Relaxed point defects in Sn3GeO5 (P21)

Each is one defect in a periodic cell, named by the atoms that it adds and removes. Nearby atoms may have rearranged, and its site needn't be the most stable one. Unless it was free, the lattice is the bulk crystal's, which may come from another functional.

B in place of one Ge atom (BGe7O40Sn24, charge -1), loosely relaxed in r2SCAN:
72
Lattice="0.6618 0 -10.975 0.3309 -10.0368 -5.4875 -10.4516 0 -5.4737" pbc="T T T"
O -7.879 -9.132 -19.982
Sn -9.559 -7.776 -19.138
B -7.306 -9.742 -18.704
O -5.911 -9.282 -18.399
O -3.137 -9.149 -17.812
O -8.195 -9.143 -17.587
O -8.795 -3.362 -17.261
Sn -9.772 -0.092 -16.353
Sn -7.313 -7.576 -16.22
Sn -1.698 -7.524 -16.024
O -5.434 -8.408 -15.743
O 0.201 -8.387 -15.616
O -5.919 -4.118 -15.366
O -2.591 -9.118 -14.96
O -8.16 -9.087 -14.847
O -3.231 -4.21 -14.498
O -8.564 -4.121 -14.508
O -1.427 -6.511 -14.116
Ge -1.575 -4.76 -14.069
O -6.805 -6.498 -13.972
Ge -6.958 -4.739 -14.032
Sn -4.864 -7.568 -13.853
Sn -4.29 -2.519 -13.66
Sn -9.519 -2.323 -13.706
Ge -7.5 -9.8 -13.352
Ge -2.061 -9.814 -13.43
O -7.749 -1.174 -13.208
O -0.393 -9.388 -12.929
O -5.855 -9.245 -12.95
O -0.953 -4.047 -12.554
O -6.335 -3.938 -12.56
O -3.11 -9.112 -12.147
O -8.487 -9.242 -11.953
O -9.158 -3.273 -11.823
O -3.736 -3.329 -11.749
Sn -1.86 -2.479 -11.317
Sn -7.303 -2.439 -11.249
Sn -5.015 -0.052 -11.247
Sn -4.711 -5.011 -10.972
Sn 0.65 -4.994 -10.971
Sn -4.684 -10.009 -10.947
Sn -10.06 -0.052 -10.919
Sn -2.12 -7.542 -10.758
Sn -7.694 -7.655 -10.483
O -0.273 -8.399 -10.188
O -5.756 -8.41 -10.115
O -6.308 -4.152 -9.881
O -0.943 -4.039 -9.883
O -3.054 -9.08 -9.522
O -3.608 -4.266 -9.003
O -8.965 -4.177 -9.024
O -1.75 -6.515 -8.615
Ge -1.94 -4.75 -8.575
Ge -7.342 -4.747 -8.545
O -7.272 -6.51 -8.436
Sn 0.145 -7.583 -8.246
Sn -9.986 -2.505 -8.178
Sn -4.618 -2.517 -8.204
Sn -5.333 -7.622 -8.149
Ge -2.555 -9.772 -7.954
O -7.986 -1.531 -7.896
O -2.626 -1.546 -7.932
O -0.948 -9.23 -7.406
O -6.66 -4.016 -7.065
O -1.363 -4.076 -7.034
O -4.099 -3.297 -6.273
Sn -7.578 -2.529 -5.778
Sn -2.211 -2.467 -5.819
Sn 0.303 -4.96 -5.59
Sn -4.985 -5.008 -5.48
O -1.217 -4.034 -4.389
O -2.976 -1.512 -2.472

B in place of one Ge atom (BGe7O40Sn24, charge +1), loosely relaxed in r2SCAN:
72
Lattice="0.6618 0 -10.975 0.3309 -10.0368 -5.4875 -10.4516 0 -5.4737" pbc="T T T"
O -7.638 -9.337 -20.203
B -6.963 -10.005 -19.187
O -5.849 -9.393 -18.57
O -3.079 -9.243 -17.647
O -8.721 -3.424 -17.372
O -8.535 -8.316 -17.243
Sn -9.755 -9.914 -16.524
Sn -1.675 -7.823 -16.378
Sn -9.496 -0.234 -16.08
O -5.435 -8.274 -15.884
Sn -7.348 -7.753 -15.825
O 0.097 -8.664 -15.503
O -5.965 -4.288 -15.531
O -8.113 -9.264 -14.757
O -2.844 -8.97 -14.823
O -8.614 -3.998 -14.605
O -3.228 -4.256 -14.468
O -7.187 -6.5 -14.3
Ge -7.043 -4.718 -14.176
O -1.422 -6.511 -13.965
Ge -1.558 -4.76 -14.031
Sn -4.5 -7.731 -13.843
Sn 0.566 -7.452 -13.77
Sn -4.276 -2.561 -13.686
Sn -9.606 -2.346 -13.617
Ge -2.115 -9.721 -13.368
Ge -7.424 -9.903 -13.251
O -7.688 -1.225 -13.315
O -5.768 -9.312 -13
O -0.554 -9.071 -12.786
O -6.338 -4.102 -12.678
O -0.931 -4.013 -12.527
O -3.267 -8.971 -12.178
O -8.435 -9.271 -11.926
O -9.114 -3.371 -11.834
O -3.727 -3.25 -11.738
Sn -7.233 -2.624 -11.277
Sn -1.823 -2.407 -11.339
Sn -5.112 -0.082 -11.276
Sn -4.539 -5.017 -10.961
Sn 0.637 -4.919 -10.988
Sn -4.754 -9.956 -10.938
Sn -2.082 -7.514 -10.653
Sn -7.703 -7.584 -10.532
O -5.747 -8.258 -10.217
O -6.254 -4.244 -9.98
O -0.431 -8.589 -9.919
O -0.908 -3.967 -9.877
O -3.189 -9.006 -9.464
O -8.892 -4.18 -9.113
O -3.572 -4.239 -8.983
O -1.703 -6.45 -8.574
Ge -7.282 -4.76 -8.601
Ge -1.894 -4.685 -8.558
O -7.238 -6.528 -8.468
Sn -5.335 -7.583 -8.223
Sn -9.912 -2.507 -8.24
Sn -4.622 -2.516 -8.163
Sn 0.1 -7.618 -8.11
Ge -2.603 -9.781 -7.97
O -7.905 -1.621 -7.879
O -2.586 -1.44 -7.872
O -1.154 -9.08 -7.213
O -6.528 -4.005 -7.176
O -1.298 -3.985 -7.039
O -4.043 -3.235 -6.23
Sn -7.52 -2.6 -5.812
Sn -2.155 -2.406 -5.785
Sn 0.28 -5.002 -5.557
Sn -4.828 -5.029 -5.484
O -1.226 -4.048 -4.371
O -2.973 -1.512 -2.538

B in place of one Ge atom (BGe7O40Sn24, charge +3), loosely relaxed in r2SCAN:
72
Lattice="0.6618 0 -10.975 0.3309 -10.0368 -5.4875 -10.4516 0 -5.4737" pbc="T T T"
O -8.528 -9.002 -20.574
B -7.093 -9.936 -18.195
O -5.811 -9.349 -18.148
O -8.121 -9.207 -17.602
O -2.879 -8.844 -17.342
O -8.712 -3.349 -17.345
Sn 0.632 -9.855 -16.509
Sn -9.607 -4.933 -16.373
Sn -7.278 -7.599 -16.128
O -0.391 -8.19 -15.75
Sn -2.268 -7.526 -15.774
O -5.402 -8.35 -15.524
O -5.813 -4.394 -15.512
O -8.163 -9.164 -14.874
O -2.957 -9.106 -14.684
O -8.417 -4.07 -14.585
O -3.246 -4.147 -14.524
O -1.682 -6.49 -14.061
Ge -6.854 -4.779 -14.079
Ge -1.59 -4.725 -14.137
O -6.897 -6.536 -13.94
Sn 0.701 -7.746 -13.849
Sn -9.364 -2.277 -13.665
Sn -4.35 -2.473 -13.585
Sn -5.035 -7.603 -13.526
Ge -7.57 -9.951 -13.391
Ge -2.162 -9.832 -13.25
O -2.359 -1.251 -13.134
O -7.569 -1.197 -13.115
O -0.473 -9.35 -12.978
O -5.999 -9.345 -12.805
O -6.095 -3.896 -12.717
O -0.865 -3.947 -12.717
O -8.694 -9.544 -12.046
O -3.111 -9.2 -11.879
O -8.965 -3.301 -11.84
O -3.548 -3.173 -11.688
Sn -1.635 -2.452 -11.508
Sn -7.112 -2.604 -11.169
Sn -10.002 -4.991 -11.145
Sn -4.447 -5.014 -10.951
Sn -10.114 -0.041 -10.964
Sn -4.831 -0.001 -10.839
Sn -7.789 -7.769 -10.721
Sn -2.149 -7.52 -10.684
O -0.308 -8.415 -10.173
O -5.929 -8.523 -10.001
O -6.293 -4.382 -10.025
O -0.879 -3.826 -10.04
O -3.211 -8.873 -9.245
O -8.931 -4.256 -9.129
O -3.501 -4.235 -9.046
O -1.561 -6.348 -8.653
Ge -7.332 -4.902 -8.654
Ge -1.794 -4.593 -8.656
O -7.446 -6.673 -8.621
Sn 0.3 -7.48 -8.356
Sn -9.897 -2.568 -8.297
Sn -4.586 -2.587 -8.204
Sn -5.574 -7.626 -8.136
O -7.905 -1.684 -8.025
O -2.661 -1.553 -7.906
Ge -2.549 -9.509 -7.746
O -0.85 -9.1 -7.395
O -6.561 -4.253 -7.18
O -1.112 -3.895 -7.177
O -3.972 -3.467 -6.343
Sn -7.419 -2.671 -5.964
Sn -2.117 -2.519 -5.823
Sn -4.753 -5.046 -5.389
Sn -5.08 -0.045 -5.255
O -1.285 -4.255 -4.581

B in place of one Ge atom (BGe7O40Sn24, atomic moments summing to 0.8 μB), loosely relaxed in r2SCAN:
72
Lattice="0.6618 0 -10.975 0.3309 -10.0368 -5.4875 -10.4516 0 -5.4737" pbc="T T T"
O -7.841 -9.13 -19.888
Sn -9.544 -7.828 -19.148
B -7.291 -9.727 -18.635
O -5.899 -9.275 -18.314
O -3.173 -9.231 -17.769
O -8.184 -9.181 -17.514
O -8.771 -3.368 -17.283
Sn -7.303 -7.584 -16.197
Sn -1.724 -7.522 -15.979
O -5.442 -8.465 -15.665
O 0.173 -8.425 -15.623
O -5.91 -4.112 -15.396
O -2.628 -9.127 -14.934
O -8.19 -9.056 -14.813
O -3.204 -4.217 -14.536
O -8.568 -4.12 -14.513
O -1.415 -6.508 -14.105
Ge -1.552 -4.756 -14.078
Ge -6.957 -4.747 -14.081
O -6.806 -6.502 -13.996
Sn -4.876 -7.583 -13.789
Sn -4.26 -2.549 -13.718
Sn -9.493 -2.303 -13.747
Ge -2.064 -9.806 -13.404
Ge -7.527 -9.804 -13.336
O -7.712 -1.179 -13.156
O -0.397 -9.389 -12.898
O -5.902 -9.232 -12.88
O -6.328 -3.951 -12.605
O -0.944 -4.033 -12.559
O -3.125 -9.113 -12.123
O -8.563 -9.315 -11.949
O -3.742 -3.375 -11.796
O -9.1 -3.162 -11.801
Sn -7.197 -2.449 -11.386
Sn -1.899 -2.503 -11.304
Sn -5.058 -0.059 -11.206
Sn -10.079 -4.912 -11.054
Sn 0.454 -0.107 -11.102
Sn 0.645 -4.988 -11.009
Sn -4.692 -10.031 -10.924
Sn -4.705 -5.009 -10.946
Sn -10.081 -0.041 -10.859
Sn -2.137 -7.529 -10.732
Sn -7.72 -7.744 -10.437
O -0.288 -8.371 -10.154
O -5.755 -8.44 -10.067
O -6.335 -4.024 -9.948
O -0.928 -4.013 -9.898
O -3.061 -9.066 -9.486
O -8.964 -4.159 -9.045
O -3.588 -4.24 -9.012
O -1.737 -6.481 -8.603
Ge -7.325 -4.691 -8.588
Ge -1.913 -4.715 -8.571
O -7.183 -6.449 -8.513
Sn 0.158 -7.534 -8.238
Sn -9.985 -2.495 -8.182
Sn -4.583 -2.485 -8.194
Sn -5.316 -7.624 -8.137
O -7.965 -1.537 -7.959
Ge -2.582 -9.802 -7.941
O -2.596 -1.541 -7.913
O -0.978 -9.228 -7.381
O -6.624 -3.989 -7.107
O -1.299 -4.029 -7.049
O -4.066 -3.307 -6.29
Sn -7.562 -2.517 -5.82
Sn -2.187 -2.46 -5.806
Sn -4.981 -5.011 -5.519
O -1.185 -4.037 -4.396
O -2.956 -1.536 -2.484

B in place of one Ge atom (BGe7O40Sn24, charge +2, atomic moments summing to 0.8 μB), loosely relaxed in r2SCAN:
72
Lattice="0.6618 0 -10.975 0.3309 -10.0368 -5.4875 -10.4516 0 -5.4737" pbc="T T T"
O -7.656 -9.333 -20.094
B -6.959 -9.991 -19.117
O -5.815 -9.413 -18.507
O -3.056 -9.329 -17.569
O -8.729 -3.388 -17.354
O -8.5 -8.405 -17.274
Sn -9.759 -4.957 -16.492
Sn -1.78 -7.636 -16.144
O -5.437 -8.359 -15.816
Sn -7.349 -7.794 -15.835
O -5.993 -4.263 -15.568
O 0.007 -8.603 -15.538
O -8.164 -9.24 -14.716
O -2.896 -8.913 -14.742
O -8.668 -4.024 -14.588
O -3.199 -4.285 -14.545
O -7.199 -6.501 -14.324
Ge -7.072 -4.722 -14.234
O -1.376 -6.535 -14.127
Ge -1.53 -4.773 -14.104
Sn 0.675 -7.54 -13.772
Sn -4.237 -2.612 -13.755
Sn -4.578 -7.755 -13.731
Sn -9.64 -2.313 -13.672
Ge -2.12 -9.69 -13.319
Ge -7.46 -9.922 -13.235
O -7.681 -1.233 -13.23
O -5.803 -9.356 -12.937
O -0.535 -9.072 -12.79
O -6.368 -4.121 -12.725
O -0.904 -4.064 -12.586
O -3.269 -8.973 -12.113
O -8.5 -9.351 -11.907
O -3.736 -3.376 -11.809
O -9.062 -3.18 -11.793
Sn -7.129 -2.59 -11.486
Sn -1.864 -2.517 -11.354
Sn -5.119 -0.091 -11.266
Sn 0.642 -9.903 -11.005
Sn -10.039 -4.928 -11.03
Sn -4.711 -10.012 -10.871
Sn -4.579 -5.048 -10.913
Sn 0.563 -0.211 -10.943
Sn -2.128 -7.483 -10.554
Sn -7.727 -7.725 -10.456
O -5.733 -8.343 -10.159
O -6.292 -4.067 -10.039
O -0.908 -4.055 -9.95
O -0.393 -8.462 -9.93
O -3.132 -9.031 -9.367
O -8.919 -4.194 -9.096
O -3.539 -4.222 -9.008
Ge -7.266 -4.697 -8.644
Ge -1.863 -4.681 -8.563
O -7.128 -6.457 -8.522
O -1.716 -6.45 -8.504
Sn -5.279 -7.589 -8.222
Sn -9.93 -2.503 -8.24
Sn -4.562 -2.468 -8.192
Sn 0.112 -7.615 -8.05
Ge -2.572 -9.853 -7.886
O -7.911 -1.638 -7.935
O -2.568 -1.407 -7.881
O -0.994 -9.297 -7.261
O -6.508 -3.973 -7.206
O -1.187 -3.889 -7.122
O -3.999 -3.26 -6.289
Sn -7.512 -2.562 -5.853
Sn -2.134 -2.413 -5.788
Sn -4.891 -5.012 -5.584
O -1.204 -4.061 -4.447
O -2.977 -1.584 -2.526

Fe in place of one Ge atom (FeGe7O40Sn24, charge -2, atomic moments summing to 3.8 μB), loosely relaxed in r2SCAN:
72
Lattice="0.6618 0 -10.975 0.3309 -10.0368 -5.4875 -10.4516 0 -5.4737" pbc="T T T"
Sn -9.38 -9.981 -21.86
O -8.029 -8.882 -20.422
Sn -9.56 -7.728 -19.225
Fe -7.014 -9.928 -18.949
O -5.631 -8.869 -18.049
O -8.388 -8.982 -17.665
O -2.857 -9.027 -17.662
O -8.813 -3.344 -17.208
Sn -9.73 -10.01 -16.462
Sn -4.35 -9.969 -16.474
Sn -7.068 -7.668 -16.484
Sn -9.746 -5.069 -16.465
Sn -4.444 -4.995 -16.453
Sn -1.818 -7.452 -16.02
O 0.001 -8.364 -15.683
O -5.308 -8.41 -15.507
O -6.016 -4.051 -15.337
O -8.066 -9.114 -14.99
O -2.689 -9.132 -14.952
O -8.687 -4.324 -14.473
O -3.268 -4.152 -14.501
O -6.825 -6.519 -13.978
O -1.589 -6.523 -14.021
Ge -7.016 -4.776 -14.021
Ge -1.643 -4.774 -14.034
Sn -4.931 -7.487 -13.68
Sn -9.664 -2.554 -13.668
Sn -4.278 -2.484 -13.611
Ge -7.52 -9.763 -13.431
Ge -2.092 -9.806 -13.422
O -7.742 -1.751 -13.436
O -2.322 -1.492 -13.378
O -0.44 -9.328 -12.981
O -5.913 -9.229 -12.848
O -0.958 -4.034 -12.56
O -6.356 -4.065 -12.514
O -8.573 -9.071 -12.148
O -3.126 -9.136 -12.11
O -3.741 -3.388 -11.754
O -9.182 -3.389 -11.733
Sn -7.318 -2.44 -11.384
Sn -1.86 -2.545 -11.249
Sn -4.797 -5.024 -10.974
Sn -10.106 -5.049 -10.909
Sn -7.562 -7.542 -10.674
Sn -2.178 -7.541 -10.73
O -0.312 -8.36 -10.215
O -5.785 -8.529 -9.997
O -0.952 -4.183 -9.911
O -6.304 -4.036 -9.844
O -3.065 -9.11 -9.479
O -8.991 -4.204 -8.968
O -3.594 -4.226 -8.998
O -1.791 -6.565 -8.561
Ge -1.959 -4.801 -8.558
O -7.17 -6.472 -8.534
Ge -7.332 -4.71 -8.543
Sn 0.195 -7.55 -8.301
Sn -5.187 -7.471 -8.195
Sn -4.612 -2.508 -8.184
Sn -10.022 -2.5 -8.141
Ge -2.461 -9.758 -7.926
O -8.039 -1.498 -7.885
O -2.635 -1.539 -7.92
O -0.806 -9.268 -7.518
O -1.342 -4.115 -7.039
O -6.702 -3.998 -7.03
O -4.102 -3.353 -6.278
Sn -7.62 -2.462 -5.752
Sn -2.2 -2.544 -5.797
Sn -5.016 -0.021 -5.426
O -1.262 -4.119 -4.377

Fe in place of one Ge atom (FeGe7O40Sn24, atomic moments summing to 3.9 μB), loosely relaxed in r2SCAN:
72
Lattice="0.6618 0 -10.975 0.3309 -10.0368 -5.4875 -10.4516 0 -5.4737" pbc="T T T"
Sn -9.402 -10.003 -21.857
O -7.997 -8.907 -20.373
Fe -7.185 -9.755 -18.885
O -5.458 -9.198 -18.372
O -2.735 -9.11 -17.487
O -8.248 -8.944 -17.516
O -8.817 -3.338 -17.252
Sn -4.464 -10.003 -16.578
Sn -9.78 -10.011 -16.466
Sn -9.737 -5.021 -16.489
Sn -7.291 -7.575 -16.1
Sn -1.898 -7.496 -16.088
O -0.05 -8.366 -15.682
O -5.406 -8.33 -15.697
O -5.985 -4.094 -15.377
O -8.146 -9.083 -14.87
O -2.839 -8.986 -14.809
O -8.655 -4.267 -14.512
O -3.242 -4.228 -14.493
O -6.841 -6.548 -14.119
Ge -7.002 -4.775 -14.066
O -1.452 -6.537 -14.026
Ge -1.598 -4.778 -14.045
Sn -4.81 -7.586 -13.771
Sn 0.642 -7.593 -13.793
Sn -9.661 -2.521 -13.675
Sn -4.26 -2.53 -13.653
Ge -7.492 -9.795 -13.369
Ge -2.124 -9.764 -13.376
O -2.308 -1.507 -13.371
O -7.784 -1.555 -13.337
O -5.827 -9.299 -12.962
O -0.454 -9.277 -12.957
O -6.368 -4.092 -12.551
O -0.919 -4.062 -12.553
O -8.483 -9.1 -12.05
O -3.115 -9.116 -12.018
O -9.174 -3.376 -11.76
O -3.739 -3.375 -11.758
Sn -7.297 -2.506 -11.324
Sn -1.856 -2.55 -11.261
Sn -4.738 -5.038 -10.988
Sn -7.604 -7.498 -10.652
Sn -2.198 -7.529 -10.651
O -5.757 -8.392 -10.152
O -0.33 -8.374 -10.176
O -0.915 -4.213 -9.916
O -6.298 -4.116 -9.873
O -3.12 -9.053 -9.36
O -8.978 -4.238 -8.997
O -3.569 -4.248 -9.014
Ge -7.327 -4.756 -8.555
Ge -1.936 -4.801 -8.556
O -1.777 -6.57 -8.518
O -7.184 -6.527 -8.513
Sn 0.191 -7.553 -8.255
Sn -5.185 -7.523 -8.265
Sn -10.003 -2.518 -8.2
Sn -4.596 -2.514 -8.219
Ge -2.439 -9.779 -7.874
O -8.028 -1.518 -7.897
O -2.642 -1.491 -7.923
O -0.772 -9.287 -7.478
O -1.325 -4.082 -7.052
O -6.691 -4.033 -7.054
O -4.095 -3.318 -6.285
Sn -7.601 -2.495 -5.785
Sn -2.197 -2.514 -5.806
Sn -5.064 -4.996 -5.529
Sn 0.316 -5.036 -5.501
Sn -5.044 -0.001 -5.409
O -1.25 -4.098 -4.392

Fe in place of one Ge atom (FeGe7O40Sn24, charge -4, atomic moments summing to 3.8 μB), loosely relaxed in r2SCAN:
72
Lattice="0.6618 0 -10.975 0.3309 -10.0368 -5.4875 -10.4516 0 -5.4737" pbc="T T T"
O -8.017 -8.831 -20.488
Sn -9.477 -7.748 -19.285
O -5.653 -9.047 -18.1
O -8.358 -9.025 -17.68
O -2.848 -9.094 -17.61
O -8.701 -3.211 -17.063
Sn -7.056 -7.703 -16.502
Sn -9.715 -4.943 -16.464
Sn -1.867 -7.452 -15.974
O -0.047 -8.361 -15.689
O -5.297 -8.444 -15.566
O -6.149 -4.1 -15.524
O -8.045 -9.069 -15.002
O -2.724 -9.102 -14.887
O -8.708 -4.458 -14.37
O -3.304 -4.175 -14.427
O -7.755 -1.823 -14.328
O -6.79 -6.596 -14.094
Ge -6.989 -4.852 -14.104
O -1.569 -6.496 -14.001
Ge -1.664 -4.743 -13.989
Sn -4.853 -7.494 -13.764
Sn -9.604 -2.608 -13.593
Sn -4.427 -2.578 -13.57
Ge -2.075 -9.81 -13.403
Ge -7.484 -9.65 -13.418
O -2.32 -1.51 -13.35
Fe -7.471 -0.318 -13.178
O -0.403 -9.347 -13.008
O -5.857 -9.155 -12.862
O -6.032 -4.13 -12.796
O -0.995 -4.046 -12.487
O -8.593 -8.931 -12.2
O -3.065 -9.1 -12.073
O -9.108 -3.493 -11.695
O -3.762 -3.345 -11.709
Sn -1.871 -2.495 -11.282
Sn 0.65 -9.995 -11.063
Sn -4.928 -4.979 -11.121
Sn -4.772 -0.024 -11.067
Sn -10.013 -9.924 -10.904
Sn -10.104 -5.071 -10.789
Sn -7.792 -2.086 -10.784
Sn -7.515 -7.506 -10.695
Sn -2.217 -7.497 -10.704
O -0.341 -8.339 -10.239
O -6.48 -3.963 -10.054
O -5.759 -8.541 -10.049
O -0.927 -4.134 -9.839
O -3.078 -9.091 -9.433
O -3.626 -4.234 -8.913
O -9.009 -4.359 -8.791
O -7.119 -6.516 -8.652
Ge -7.273 -4.749 -8.636
O -1.809 -6.537 -8.54
Ge -1.976 -4.767 -8.524
Sn 0.181 -7.522 -8.314
Sn -5.207 -7.602 -8.198
Sn -9.783 -2.379 -8.15
Sn -4.689 -2.556 -8.127
Ge -2.46 -9.784 -7.9
O -2.633 -1.533 -7.866
O -7.954 -1.348 -7.693
O -0.805 -9.246 -7.539
O -6.38 -4.091 -7.266
O -1.36 -4.126 -6.983
O -4.09 -3.322 -6.212
Sn -2.19 -2.536 -5.779
Sn -5.179 -5 -5.639
Sn -4.983 -0.044 -5.442
Sn -7.65 -2.207 -5.3
O -1.27 -4.094 -4.329

Fe in place of one Ge atom (FeGe7O40Sn24, charge -3, atomic moments summing to 3.2 μB), loosely relaxed in r2SCAN:
72
Lattice="0.6618 0 -10.975 0.3309 -10.0368 -5.4875 -10.4516 0 -5.4737" pbc="T T T"
O -8.033 -8.907 -20.508
Sn -9.491 -7.775 -19.274
O -5.693 -8.999 -18.057
O -8.367 -9.056 -17.712
O -2.855 -9.048 -17.626
O -8.746 -3.263 -17.024
Sn -7.047 -7.712 -16.562
Sn -9.752 -10.014 -16.493
Sn -4.369 -9.988 -16.471
Sn -4.578 -5.003 -16.536
Sn -9.76 -5.012 -16.434
Sn -7.051 -2.225 -16.22
Sn -1.845 -7.43 -15.976
O -0.018 -8.354 -15.703
O -5.276 -8.37 -15.55
O -6.159 -4.011 -15.391
O -8.017 -9.069 -15.06
O -2.69 -9.124 -14.918
O -8.793 -4.439 -14.361
O -3.263 -4.147 -14.408
O -7.789 -1.855 -14.264
O -6.786 -6.478 -13.986
O -1.546 -6.494 -13.992
Ge -7.07 -4.749 -13.996
Ge -1.628 -4.743 -13.987
Sn -4.903 -7.451 -13.72
Sn -9.712 -2.591 -13.648
Sn -4.272 -2.47 -13.603
Ge -7.477 -9.754 -13.507
Ge -2.081 -9.828 -13.408
O -2.31 -1.476 -13.348
Fe -7.436 -0.244 -13.29
O -0.417 -9.353 -12.991
O -5.878 -9.209 -12.897
O -6.337 -3.958 -12.569
O -0.975 -4.035 -12.475
O -8.564 -9.089 -12.24
O -3.077 -9.116 -12.084
O -9.121 -3.344 -11.707
O -3.76 -3.298 -11.703
Sn -7.279 -2.35 -11.292
Sn -1.855 -2.49 -11.23
Sn -4.764 -4.986 -10.995
Sn -10.042 -9.959 -10.93
Sn -10.064 -4.994 -10.824
Sn -7.567 -7.564 -10.725
Sn -2.187 -7.531 -10.72
O -0.314 -8.343 -10.231
O -5.77 -8.531 -10.064
O -6.341 -4.06 -9.93
O -0.96 -4.136 -9.841
O -3.078 -9.089 -9.453
O -3.641 -4.271 -8.961
O -8.961 -4.224 -8.857
O -7.193 -6.538 -8.62
Ge -7.282 -4.77 -8.575
O -1.787 -6.552 -8.535
Ge -1.988 -4.791 -8.517
Sn 0.204 -7.534 -8.316
Sn -5.254 -7.582 -8.204
Sn -4.745 -2.578 -8.102
O -7.956 -1.472 -8.058
Sn -9.861 -2.437 -8.011
Ge -2.462 -9.741 -7.91
O -2.661 -1.549 -7.877
O -0.807 -9.24 -7.525
O -6.455 -4.108 -7.165
O -1.371 -4.107 -6.997
O -4.111 -3.374 -6.22
Sn -2.235 -2.531 -5.778
Sn -5.014 -0.028 -5.489
O -1.248 -4.083 -4.33

Fe in place of one Ge atom (FeGe7O40Sn24, charge -1, atomic moments summing to 4.7 μB), relaxed in r2SCAN:
72
Lattice="0.6618 0 -10.975 0.3309 -10.0368 -5.4875 -10.4516 0 -5.4737" pbc="T T T"
O -7.97 -8.94 -20.412
Fe -7.168 -9.789 -18.914
O -5.466 -9.195 -18.364
O -8.301 -9.02 -17.587
O -2.746 -9.092 -17.523
O -8.818 -3.344 -17.226
Sn -4.432 -10.004 -16.559
Sn -9.78 -10.016 -16.467
Sn -7.25 -7.547 -16.212
Sn -1.864 -7.491 -16.084
O -5.384 -8.377 -15.674
O -0.025 -8.395 -15.682
O -5.979 -4.071 -15.333
O -8.142 -9.07 -14.905
O -2.797 -9.027 -14.85
O -8.653 -4.276 -14.481
O -3.236 -4.21 -14.491
O -6.814 -6.539 -14.044
O -1.438 -6.528 -13.999
Ge -6.997 -4.778 -14.032
Ge -1.597 -4.775 -14.026
Sn 0.704 -7.655 -13.784
Sn -4.844 -7.559 -13.788
Sn -9.647 -2.531 -13.663
Sn -4.256 -2.515 -13.646
Ge -7.499 -9.783 -13.404
Ge -2.123 -9.782 -13.391
O -7.749 -1.597 -13.349
O -0.457 -9.305 -12.965
O -5.847 -9.275 -12.949
O -6.372 -4.074 -12.514
O -0.941 -4.014 -12.549
O -8.508 -9.094 -12.09
O -3.114 -9.132 -12.038
O -3.739 -3.381 -11.759
O -9.17 -3.376 -11.741
Sn -7.302 -2.479 -11.308
Sn -1.877 -2.523 -11.239
Sn -4.775 -5.026 -10.991
Sn 0.661 -5.027 -10.996
Sn -10.062 -10.015 -10.923
Sn -7.593 -7.505 -10.684
Sn -2.208 -7.519 -10.678
O -5.749 -8.402 -10.152
O -0.334 -8.359 -10.206
O -0.951 -4.143 -9.89
O -6.307 -4.082 -9.844
O -3.115 -9.056 -9.386
O -8.987 -4.246 -8.977
O -3.592 -4.239 -8.994
O -7.168 -6.522 -8.533
O -1.77 -6.547 -8.534
Ge -7.332 -4.755 -8.538
Ge -1.953 -4.782 -8.544
Sn -5.182 -7.527 -8.265
Sn 0.21 -7.545 -8.302
Sn -10.018 -2.528 -8.164
Sn -4.611 -2.517 -8.19
Ge -2.439 -9.767 -7.893
O -8.025 -1.51 -7.896
O -2.644 -1.512 -7.919
O -0.771 -9.273 -7.5
O -1.333 -4.079 -7.033
O -6.71 -4.041 -7.027
O -4.097 -3.339 -6.27
Sn -7.613 -2.494 -5.776
Sn -2.207 -2.518 -5.787
Sn -5.07 -5.003 -5.483
Sn 0.319 -5.035 -5.478
Sn -5.05 -0.001 -5.444
O -1.243 -4.089 -4.371
O -2.966 -1.497 -2.409

Cu in place of one Sn atom (CuGe8O40Sn23, charge -1), loosely relaxed in r2SCAN:
72
Lattice="0.6618 0 -10.975 0.3309 -10.0368 -5.4875 -10.4516 0 -5.4737" pbc="T T T"
O -8.102 -9.164 -20.182
Ge -7.249 -9.865 -18.805
O -5.59 -9.286 -18.496
O -2.77 -9.104 -17.544
O -8.154 -9.224 -17.388
O -8.823 -3.322 -17.237
Sn -4.382 -10.01 -16.465
Sn -7.255 -7.541 -16.108
Sn -1.862 -7.51 -16.125
O -5.368 -8.361 -15.664
O -0.015 -8.385 -15.675
O -5.973 -4.114 -15.362
O -2.769 -9.061 -14.873
O -8.219 -8.961 -14.761
O -8.64 -4.268 -14.473
O -3.214 -4.23 -14.491
O -1.407 -6.557 -14.019
O -6.804 -6.533 -14.024
Ge -6.984 -4.768 -14.035
Ge -1.579 -4.798 -14.047
Sn 0.656 -7.641 -13.8
Sn -4.834 -7.545 -13.727
Sn -4.222 -2.502 -13.69
Sn -9.675 -2.577 -13.649
Ge -2.103 -9.792 -13.388
O -7.678 -1.602 -13.35
Ge -7.547 -9.629 -13.248
O -5.83 -9.266 -12.962
O -0.435 -9.325 -12.945
O -0.942 -4.039 -12.562
O -6.361 -4.057 -12.525
O -3.105 -9.116 -12.068
O -8.479 -8.854 -11.916
O -3.742 -3.318 -11.772
O -9.137 -3.341 -11.727
Sn -7.257 -2.495 -11.255
Sn -1.861 -2.504 -11.266
Sn -4.746 -5.015 -11.041
Sn 0.655 -5.024 -11.045
Sn -9.996 -9.978 -10.894
Sn -4.727 -9.956 -10.921
Sn 0.614 -10.018 -10.877
Sn -10.002 -5.044 -10.897
Sn -2.214 -7.5 -10.672
Cu -7.658 -7.712 -10.476
O -5.614 -8.244 -10.277
O -0.297 -8.275 -10.222
O -6.302 -4.082 -9.892
O -0.926 -4.135 -9.902
O -3.041 -9.076 -9.421
O -8.982 -4.172 -9.008
O -3.578 -4.215 -9.01
O -7.269 -6.546 -8.839
Ge -7.347 -4.784 -8.616
Ge -1.943 -4.767 -8.562
O -1.807 -6.534 -8.533
Sn -5.345 -7.508 -8.386
Sn 0.213 -7.49 -8.277
Sn -4.594 -2.512 -8.182
Sn -10.02 -2.452 -8.143
Ge -2.421 -9.751 -7.902
O -2.638 -1.521 -7.925
O -8.128 -1.36 -7.777
O -0.763 -9.231 -7.509
O -6.735 -4.116 -7.076
O -1.255 -4.053 -7.084
O -4.077 -3.376 -6.289
Sn -2.184 -2.573 -5.785
Sn -7.591 -2.516 -5.789
Sn -5.068 -5.045 -5.518
O -1.235 -4.169 -4.424
O -2.935 -1.488 -2.414
